Relaxed surfaces of RuMg8Tl3F27N6H24 (P1)

Miller indices refer to the conventional cell with roughly a = 9.2 Å, b = 9.2 Å, c = 9.2 Å, alpha = 66.4°, beta = 66.4°, gamma = 66.4°. A slab's termination, or an adsorbate's site, needn't be the most stable one. Unless it was free, the lattice is the bulk crystal's, which may come from another functional.

A (100) slab (54 F, 48 H, 16 Mg, 12 N, 2 Ru and 6 Tl atoms), relaxed in r2SCAN with the first 73 atoms held:
138
Lattice="9.0747 0 0 -3.6385 8.4021 0 0 0 31.2783" pbc="T T F"
H -0.621 5.473 11.583
F 3.648 2.537 11.707
F -2.75 6.739 11.729
Mg 1.836 6.749 11.753
H -0.618 3.848 11.924
N 8.186 0.538 12.143
H 7.637 1.399 12.22
F 1.805 4.759 12.182
F 6.424 2.707 12.548
Mg 1.835 2.753 12.53
H 0.008 0.649 12.616
F -0.018 6.905 12.56
H 4.022 8.179 12.579
F 1.822 0.731 13.037
H 5.016 0.75 13.034
Tl 4.541 4.915 13.079
F 0.006 2.943 13.377
Mg -1.828 7.099 13.478
F 2.792 7.166 13.464
H 3.538 0.91 13.772
H 1.097 5.059 13.824
N 4.547 0.938 13.925
F -1.794 5.123 13.958
H 4.819 1.86 14.275
F 2.668 3.114 14.3
Mg 7.325 3.129 14.326
F 5.471 7.343 14.387
H 4.815 0.236 14.62
F 7.278 1.165 14.826
N 0.931 5.311 14.803
H 0.388 6.176 14.854
F 5.516 3.278 15.177
F -0.848 7.475 15.215
Mg 3.67 7.604 15.245
H 0.405 4.568 15.271
H 1.833 5.437 15.263
Tl 0.959 1.344 15.707
H -2.235 5.491 15.689
F 3.631 5.602 15.687
F -0.834 3.533 16.101
Ru 3.637 3.506 16.129
F 1.811 7.731 16.067
H 5.348 5.654 16.399
H 6.559 1.55 16.452
F 3.66 1.448 16.619
N 6.354 5.698 16.566
H -2.465 6.633 16.893
Mg 0.011 7.864 17.005
F 4.535 7.932 17.027
F 1.77 3.717 17.079
H 6.616 5.018 17.283
N 6.366 1.715 17.444
F -0.025 5.914 17.5
H 5.816 2.57 17.557
H 5.835 0.931 17.828
F -1.832 8.064 17.846
H 7.255 1.801 17.938
Mg -0.011 3.932 17.931
F 4.637 3.883 17.95
H 3.199 1.921 18.306
Tl 2.749 6.075 18.345
F -0.003 1.908 18.379
F 0.97 8.298 18.733
F 7.249 4.116 18.751
Mg 5.442 8.272 18.785
H 1.733 2.079 19.071
H -0.711 6.28 19.126
N 2.744 2.108 19.204
F 5.456 6.301 19.293
H 3.022 3.029 19.55
F 7.29 0.094 19.674
F 0.892 4.295 19.696
Mg 5.478 4.306 19.72
F 1.82 5.66 7.406
F 8.017 1.576 7.5
Tl 6.49 3.562 7.668
F -0.102 7.824 7.663
H 6.896 0.348 7.774
H 2.518 7.163 7.785
H 5.208 0.074 7.957
Ru -0.05 5.882 8.194
N 2.519 8.13 8.161
H 2.431 4.59 8.451
F 0.023 3.773 8.715
F -2.062 6.126 8.949
F 4.63 2.112 9.07
H 3.488 3.353 9.097
Mg -0.227 1.865 9.191
H 2.627 8.091 9.174
N 2.764 4.07 9.293
F 5.318 8.322 9.552
H 1.962 3.613 9.731
Tl 2.868 0.148 10.044
F 7.175 2.224 10.014
H 3.132 4.749 9.963
F 0.879 6.288 9.985
Mg 5.476 6.407 10.086
H -0.432 4.366 10.344
F 5.447 4.421 10.372
F 0.964 2.296 10.731
F 3.589 6.483 10.698
Mg 5.411 2.355 10.84
H -1.908 4.509 11.088
H 8.355 0.307 11.161
N -0.898 4.552 11.237
F 5.454 0.316 11.278
H 3.055 1.411 19.891
N -0.88 6.526 20.102
F 5.531 2.343 20.169
H -1.401 7.401 20.164
Mg 5.506 0.269 20.542
H -1.457 5.779 20.5
F 0.92 0.316 20.603
H 0.021 6.615 20.585
F 3.656 4.523 20.75
F 1.795 6.606 21.019
Tl -0.983 2.355 21.126
F 3.708 0.549 21.237
Mg 1.7 4.631 21.376
F 6.52 4.767 21.367
H 4.121 6.184 21.569
F 1.807 2.734 21.822
H 5.314 7.31 21.783
F 6.443 0.568 22.238
N 4.485 6.891 22.217
Mg 2.128 0.819 22.27
H 4.546 2.973 22.312
H 3.768 7.642 22.361
F 0.099 4.938 22.502
F -1.844 7.336 22.698
Mg -1.669 5.482 22.949
H 5.506 1.885 23.069
H 4.78 6.432 23.084
N 4.816 2.632 23.234
H 3.951 2.174 23.681
H 5.23 3.425 23.753
F 2.753 1.325 23.948
F 6.048 4.962 24.07

A (100) slab (54 F, 48 H, 16 Mg, 12 N, 2 Ru and 6 Tl atoms), relaxed in r2SCAN with the first 75 atoms held:
138
Lattice="9.0747 0 0 -3.6385 8.4021 0 0 0 31.7076" pbc="T T F"
Tl 2.745 0.116 11.731
H -0.444 4.364 11.692
F 5.429 4.352 11.765
F 0.966 2.339 12.119
F 3.607 6.56 12.137
Mg 5.438 2.313 12.17
H 8.36 0.321 12.512
H -1.91 4.523 12.457
N -0.898 4.551 12.589
F 5.452 0.342 12.679
H -0.621 5.473 12.936
F 3.648 2.537 13.06
F -2.75 6.739 13.082
Mg 1.836 6.749 13.106
H -0.618 3.848 13.277
N 8.186 0.538 13.497
F 1.805 4.759 13.535
H 7.637 1.399 13.573
F 6.424 2.707 13.901
Mg 1.835 2.753 13.883
F -0.018 6.905 13.913
H 4.022 8.179 13.933
H 0.008 0.649 13.969
F 1.822 0.731 14.39
H 5.016 0.75 14.387
Tl 4.541 4.915 14.432
F 0.006 2.943 14.73
Mg -1.828 7.099 14.831
F 2.792 7.166 14.817
H 3.538 0.91 15.125
H 1.097 5.059 15.177
N 4.547 0.938 15.278
F -1.794 5.123 15.311
H 4.819 1.86 15.628
F 2.668 3.114 15.653
Mg 7.325 3.129 15.679
F 5.471 7.343 15.74
H 4.815 0.236 15.973
F 7.278 1.165 16.18
N 0.931 5.311 16.156
H 0.388 6.176 16.207
F 5.516 3.278 16.53
H 0.405 4.568 16.624
H 1.833 5.437 16.616
F -0.848 7.475 16.568
Mg 3.67 7.604 16.599
H -2.235 5.491 17.042
F 3.631 5.602 17.04
Tl 0.959 1.344 17.06
F 1.811 7.731 17.42
F -0.834 3.533 17.454
Ru 3.637 3.506 17.482
H 6.559 1.55 17.805
H 5.348 5.654 17.752
N 6.354 5.698 17.919
F 3.66 1.448 17.972
H -2.465 6.633 18.246
F 1.77 3.717 18.432
Mg 0.011 7.864 18.358
F 4.535 7.932 18.38
H 6.616 5.018 18.636
N 6.366 1.715 18.797
H 5.816 2.57 18.911
F -0.025 5.914 18.853
H 5.835 0.931 19.181
F -1.832 8.064 19.2
H 7.255 1.801 19.291
Mg -0.011 3.932 19.284
F 4.637 3.883 19.303
F -0.003 1.908 19.732
H 3.199 1.921 19.659
Tl 2.749 6.075 19.698
F 7.249 4.116 20.104
F 0.97 8.298 20.086
Mg 5.442 8.272 20.138
H -3.14 7.617 7.08
F 5.218 1.177 7.86
N -3.178 7.839 8.067
H -0.072 0.346 8.23
F 3.611 3.316 8.249
H -2.229 7.951 8.439
Tl 6.239 3.363 8.518
H 5.409 7.073 8.608
F 8.219 1.572 8.699
Mg 3.588 1.502 8.823
H 6.019 0.181 8.905
F -0.366 7.898 8.871
F 1.793 1.634 9.54
Ru -0.144 5.923 9.535
H 3.054 3.966 9.632
F 4.588 6.138 9.563
H 3.455 7.413 9.622
N 2.746 8.151 9.779
F 0.054 3.951 10.076
H 6.8 0.504 10.337
H 1.987 7.746 10.323
Mg 0.012 1.932 10.4
F -1.905 6.124 10.407
F 4.564 1.879 10.464
N 2.853 4.167 10.64
H 2.396 5.065 10.779
F 5.44 8.371 10.941
H 2.262 3.435 11.037
H 3.748 4.193 11.138
F 7.225 2.113 11.222
F 1.008 6.358 11.156
Mg 5.384 6.38 11.337
H 1.76 2.098 20.461
N 2.779 2.106 20.566
H -0.829 6.197 20.651
F 5.443 6.326 20.684
H 3.129 3.006 20.896
F 7.283 0.032 21.02
F 0.819 4.244 21.053
Mg 5.532 4.294 21.077
H 3.103 1.373 21.204
F 5.577 2.282 21.488
N -0.979 6.471 21.624
H -1.491 7.356 21.632
Mg 5.49 0.284 21.905
F 0.986 0.389 21.853
F 3.711 4.45 21.887
H -1.559 5.744 22.105
H -0.065 6.597 22.068
Mg 1.947 4.647 22.491
F 1.687 6.527 22.508
H 4.972 6.838 22.605
F 3.652 0.566 22.677
F 6.457 4.696 22.728
Tl 7.771 2.467 22.857
Mg 1.968 1.086 23.374
F 1.848 2.994 23.43
F 6.443 0.481 23.557
N 4.74 7.033 23.583
H 3.885 7.638 23.62
H 4.615 6.141 24.048
H 5.53 7.561 24.045
F 1.179 0.092 24.678

A (110) slab (54 F, 48 H, 16 Mg, 12 N, 2 Ru and 6 Tl atoms), relaxed in r2SCAN with the first 61 atoms held:
138
Lattice="9.0747 0 0 0.0041 9.949 0 0 0 28.8103" pbc="T T F"
H 7.177 6.388 11.602
Mg 3.624 1.579 11.674
F 8.272 1.565 11.725
N 8.185 6.527 11.672
H 2.224 4.754 11.796
F 1.809 2.346 12.017
F 1.842 7.385 12.03
Mg 0.038 3.236 12.446
F 4.527 3.21 12.44
Tl 4.598 8.197 12.414
H 0.376 0.464 12.541
H 8.453 6.663 12.65
H 1.122 8.918 12.695
F 7.259 3.976 12.804
F 7.298 8.99 12.877
F 0.994 4.856 13.137
Mg 5.449 4.827 13.199
N 0.93 9.81 13.158
H 1.815 0.309 13.384
H 6.656 2.335 13.366
H 6.833 0.675 13.509
F 3.673 5.701 13.548
F 3.632 0.726 13.563
H 5.367 1.383 13.84
N 6.379 1.506 13.897
F 6.429 6.443 13.938
Mg 1.872 6.545 13.853
H 0.399 9.648 14.016
F 0.014 7.278 14.244
F 0.007 2.387 14.297
Tl 2.743 3.199 14.709
Mg 7.288 8.109 14.698
F 2.737 8.168 14.658
H 7.665 5.376 14.762
H 6.659 1.635 14.872
H 8.374 3.882 15.04
F 5.445 8.903 15.043
F 5.483 4.028 15.069
N 8.208 4.817 15.424
Mg 3.645 9.779 15.438
F 8.247 9.753 15.386
H 0.036 5.261 15.598
H 4.812 7.283 15.617
F 1.833 5.699 15.721
F 1.85 0.676 15.791
H 5.042 5.634 15.811
Mg 0.037 1.465 16.111
H 3.55 6.3 16.105
F 4.627 1.451 16.159
N 4.556 6.461 16.171
H 7.682 4.747 16.299
F 7.283 2.257 16.467
F 7.252 7.338 16.556
F 0.871 3.098 16.883
Mg 5.528 3.128 16.886
Tl 0.951 8.111 16.934
H 5.84 0.406 17.011
H 4.818 6.628 17.145
H 6.566 8.859 17.238
F 3.718 3.899 17.276
F 3.659 9.005 17.321
F 4.318 2.312 7.097
H 4.518 0.778 7.632
F 5.724 7.573 7.715
Tl 8.105 8.207 7.739
H 4.987 9.041 7.842
F 8.338 3.505 7.992
Mg 3.556 3.524 8.215
H 3.438 9.564 8.228
N 4.435 9.85 8.191
F 1.815 4.199 8.271
H 0.691 2.277 8.367
F 1.86 9.126 8.451
H 1.331 0.67 8.682
F 4.661 4.945 8.738
Mg 0.098 4.935 8.881
N 0.784 1.495 9.024
H 4.739 0.091 9.142
F 7.288 0.536 9.065
F 7.428 5.874 9.106
H 8.899 1.16 9.184
Mg 5.501 6.587 9.353
F 1.031 6.552 9.46
Tl 6.534 3.11 9.625
H 1.187 1.826 9.9
F 3.513 2.472 9.865
F 3.76 7.394 9.927
Mg 1.972 8.205 10.137
H 2.282 5.485 10.293
F 6.384 8.165 10.269
H 2.971 3.961 10.562
F 0.022 8.926 10.563
F 0.055 4.111 10.672
N 2.789 4.89 10.955
F 2.781 9.843 11.029
Ru 7.29 9.826 10.956
H 8.48 7.338 11.12
H 3.687 5.328 11.175
F 5.436 0.753 11.32
H 8.642 5.684 11.314
F 5.498 5.725 11.376
N 6.403 9.779 17.646
F 6.406 4.763 17.745
H 7.29 0.303 17.789
Ru 1.87 4.92 17.752
H 3.266 0.893 17.948
F 0.029 0.751 18.047
H 3.169 2.57 18.037
H 1.802 1.639 18.141
F 9.011 5.782 18.116
N 2.788 1.674 18.403
Mg 7.188 6.542 18.442
H 5.898 9.633 18.518
F 5.626 2.256 18.731
F 5.378 7.326 18.81
Tl 8.445 3.431 19.055
F 2.706 6.719 19.083
Mg 3.681 8.331 19.108
H 5.16 4.513 19.248
F 8.135 8.129 19.203
H 2.894 1.62 19.41
Mg 0.009 9.657 19.632
F 1.997 4.111 19.735
F 1.852 9.227 19.85
H 3.693 4.763 19.993
F 4.709 9.769 19.975
N 4.708 4.685 20.15
F 7.304 5.713 20.218
H 1.14 6.812 20.233
Mg 5.856 1.304 20.364
F 7.654 0.646 20.498
H 5.129 5.544 20.495
H 1.207 5.235 20.58
H 8.736 6.023 20.639
H 4.92 3.881 20.79
N 0.705 6.117 20.848
F 5.24 2.515 21.579
H 0.868 6.351 21.819

A (001) slab (54 F, 48 H, 16 Mg, 12 N, 2 Ru and 6 Tl atoms), relaxed in r2SCAN with the first 75 atoms held:
138
Lattice="9.0948 0 0 3.7145 8.3687 0 0 0 31.6719" pbc="T T F"
H 3.98 0.771 11.649
Tl 10.042 2.508 11.605
F 7.307 6.671 11.622
Mg 9.119 5.921 12.048
F 7.215 1.706 12.065
F 4.582 5.85 12.086
H 5.434 1.316 12.27
N 4.517 0.926 12.503
H 12.234 8.05 12.534
F 10.924 5.153 12.572
F 8.212 4.272 12.933
H 4.655 0.037 12.99
F 1.813 0.091 12.974
Mg 3.634 4.319 13.018
H 3.999 1.575 13.101
H 11.474 6.749 13.234
N 11.858 7.682 13.41
F 5.448 3.507 13.471
F 2.758 2.687 13.843
Mg 7.273 2.654 13.824
F 9.074 6.932 13.82
H 11.123 8.301 13.762
H 3.507 7.63 14.107
F 9.084 1.879 14.253
H 9.468 4.298 14.327
Tl 6.409 6.058 14.326
Mg 1.794 1.117 14.703
F 6.357 1.064 14.69
F 3.556 5.305 14.762
H 10.885 4.908 14.972
F 3.607 0.361 15.212
H 4.939 3.232 15.191
N 9.981 4.481 15.189
F 7.298 3.633 15.552
F 4.58 7.861 15.613
Mg 9.128 7.91 15.605
H 10.149 3.603 15.686
H 9.427 5.113 15.774
H 4.135 1.968 15.908
N 4.539 2.893 16.071
F 10.91 7.1 16.121
H 3.816 3.539 16.4
F 1.766 2.11 16.483
Mg 3.598 6.271 16.539
F 8.261 6.305 16.481
H 5.27 2.834 16.781
Tl 8.165 1.307 16.949
F 5.385 5.479 16.905
H 5.863 7.857 16.982
F 5.349 0.487 17.406
F 2.742 4.625 17.376
Ru 7.27 4.669 17.385
H 3.583 0.083 17.605
N 6.393 8.032 17.836
F 9.165 3.885 17.888
H 10.331 6.852 17.852
Mg 1.843 3.039 18.284
F 6.317 2.985 18.303
H 6.562 7.15 18.326
F 3.66 7.249 18.286
H 2.137 0.296 18.431
H 9.645 5.502 18.537
N 9.996 6.444 18.727
F 3.613 2.25 18.796
F 0.925 1.434 19.146
H 9.249 7.025 19.117
Mg 5.408 1.395 19.226
F 7.25 5.724 19.222
H 10.762 6.404 19.401
F 7.227 0.635 19.603
H 7.614 3.104 19.631
Tl 4.581 4.841 19.586
F 10.85 4.038 20.046
Mg 12.754 8.253 20.03
F 8.216 8.182 20.067
H 0.858 0.083 6.976
F 10.076 5.223 7.777
N 0.634 0.157 7.96
H 8.679 0.036 8.124
F 7.468 4.7 8.208
H 0.916 1.076 8.317
Tl 8.506 7.066 8.448
H 4.841 7.776 8.516
F 10.984 8.163 8.605
Mg 9.096 3.873 8.735
F 1.688 2.748 8.756
H 11.307 5.564 8.825
Ru 3.588 2.204 9.437
F 8.24 2.279 9.456
H 3.716 6.101 9.523
F 5.323 6.636 9.481
H 6.679 4.532 9.65
N 2.762 5.736 9.693
F 5.481 1.612 9.956
H 2.84 4.882 10.243
F 2.746 0.617 10.291
Mg 7.28 0.73 10.303
H 11.329 6.418 10.252
F 9.209 4.889 10.383
H 6.043 3.216 10.486
N 6.364 4.183 10.582
F 12.79 8.338 10.878
H 5.629 4.773 10.976
F 3.63 3.39 11.091
F 10.065 7.462 11.119
H 7.149 4.196 11.232
Mg 5.487 7.429 11.26
H 9.131 3.628 20.156
N 8.209 3.275 20.442
F 5.414 7.464 20.606
H 2.141 1.316 20.766
H 8.343 2.37 20.91
F 11.852 6.597 20.865
F 5.43 2.36 20.97
H 7.777 3.977 21.046
Mg 7.305 6.698 21.008
H 3.559 2.019 21.208
F 9.144 5.91 21.431
N 2.711 1.585 21.568
F 8.895 0.982 21.764
Mg 10.949 5.027 21.847
F 6.465 5.092 21.821
H 2.973 0.722 22.104
H 2.19 2.271 22.123
Mg 5.538 3.581 22.405
F 3.736 4.135 22.381
H 4.773 7.225 22.508
F 10.009 3.443 22.678
F 7.261 7.699 22.667
Tl 9.853 8.047 22.755
Mg 8.786 2.152 23.311
F 6.991 2.81 23.359
F 11.14 6.057 23.458
H 3.619 6.529 23.527
N 4.514 7.072 23.486
H 5.292 6.594 23.925
H 4.358 8.001 23.966
F 9.365 1.004 24.598

A (010) slab (54 F, 48 H, 16 Mg, 12 N, 2 Ru and 6 Tl atoms), relaxed in r2SCAN with the first 60 atoms held:
138
Lattice="9.0747 0 0 3.6426 8.3335 0 0 0 30.3324" pbc="T T F"
H 1.825 1.074 11.533
N 0.923 0.671 11.789
F 7.241 4.796 11.774
F 4.629 4.099 12.232
Mg 9.056 4.067 12.19
F 10.915 8.252 12.216
H 4.732 8.143 12.317
H 9.472 1.337 12.362
F 1.762 3.315 12.645
H 3.014 5.879 12.578
Tl 8.175 7.473 12.673
F 8.233 2.434 13.108
Ru 3.629 2.468 13.126
F 5.439 6.661 13.085
F 5.508 1.625 13.623
H 5.808 4.109 13.602
H 10.799 5.7 13.627
N 2.736 5.818 13.561
F 2.66 0.835 14.037
Mg 7.317 0.855 14.015
H 3.19 5.014 14.003
F 9.064 5.088 13.994
H 3.016 6.682 14.032
H 7.247 4.698 14.225
F 9.073 0.003 14.471
N 6.358 4.251 14.453
H 6.55 3.351 14.901
F 3.651 3.54 14.949
Mg 5.469 7.582 14.901
F 10.059 7.613 14.94
H 5.827 4.848 15.09
H 4.811 1.179 15.243
Tl 10.026 2.699 15.317
F 7.282 6.858 15.349
F 7.27 1.91 15.746
F 4.601 6.017 15.814
Mg 9.073 6.074 15.824
N 4.539 1.114 16.227
H 3.53 0.976 16.299
F 10.873 5.238 16.298
H 11.272 7.683 16.286
F 1.814 0.326 16.686
H 5.008 0.318 16.668
H 4.806 1.984 16.694
Mg 3.641 4.491 16.735
F 8.165 4.493 16.664
H 3.643 8.281 16.887
F 5.442 3.634 17.138
N 11.82 7.862 17.132
Mg 7.3 2.886 17.5
F 2.783 2.894 17.632
H 11.994 6.984 17.628
F 9.087 7.138 17.559
H 7.652 0.168 17.732
H 10.24 4.746 17.945
F 9.101 2.142 18.001
Tl 6.379 6.298 18.053
F 6.422 1.311 18.441
Mg 1.803 1.344 18.501
F 3.605 5.536 18.454
F 5.197 4.59 6.779
Tl 9.774 8.212 7.307
H 4.871 5.971 7.404
H 4.875 7.676 7.437
F 9.768 3.482 7.85
F 7.403 7.675 7.828
N 4.609 6.84 7.947
Mg 5.571 3.398 8.104
F 7.239 2.512 8.24
H 3.601 6.823 8.175
H 8.785 4.691 8.341
H 7.897 6.203 8.383
F 4.492 1.932 8.544
F 10.986 6.42 8.684
H 5.14 6.87 8.824
Mg 9.092 2.052 8.876
N 8.229 5.371 8.911
F 1.751 1.154 9.011
H 7.415 4.921 9.331
Mg 3.552 0.404 9.452
F 8.244 0.444 9.587
Tl 2.547 3.959 9.648
F 5.56 4.565 9.614
H 8.818 5.689 9.684
F 9.123 8.065 9.93
H 6.64 2.049 10.01
F 6.303 7.176 10.36
F 9.058 3.059 10.509
Mg 10.92 7.25 10.462
H 0.392 0.454 10.944
F 3.613 6.371 10.934
H 5.296 2.11 11.008
N 6.316 2.19 10.965
F 3.581 1.475 11.209
H 6.614 3.108 11.308
Mg 5.461 5.658 11.328
F 9.934 5.658 11.251
H 6.725 1.442 11.535
H 4.624 3.48 18.748
N 9.978 4.709 18.932
F 3.686 0.662 19.009
H 8.978 4.517 19.033
F 7.28 3.858 19.308
Mg 9.12 8.103 19.318
H 10.5 3.952 19.372
H 10.212 5.604 19.375
F 4.548 8.113 19.408
H 4.308 2.186 19.664
N 4.651 3.161 19.722
F 10.861 7.226 19.815
H 5.652 3.275 19.941
F 1.851 2.348 20.213
Mg 3.646 6.465 20.245
F 8.186 6.645 20.195
H 4.033 3.793 20.266
F 5.436 5.692 20.667
Tl 8.386 1.488 20.964
F 2.885 4.766 21.076
F 5.42 0.743 21.23
Ru 7.371 5.015 21.194
H 6.322 8.267 21.216
F 9.347 4.398 21.688
Mg 1.855 3.31 21.896
F 3.47 7.359 21.966
H 9.535 7.487 22.115
H 5.073 7.691 22.14
Mg 5.193 2.29 22.21
H 9.805 5.868 22.227
N 6.031 8.083 22.174
F 6.595 3.406 22.353
H 11.093 6.978 22.507
N 10.071 6.787 22.633
H 6.676 7.35 22.586
H 2.29 0.632 22.685
F 3.509 2.674 22.728
F 0.95 1.973 22.849
F 7.491 6.109 22.913
H 9.759 6.783 23.597
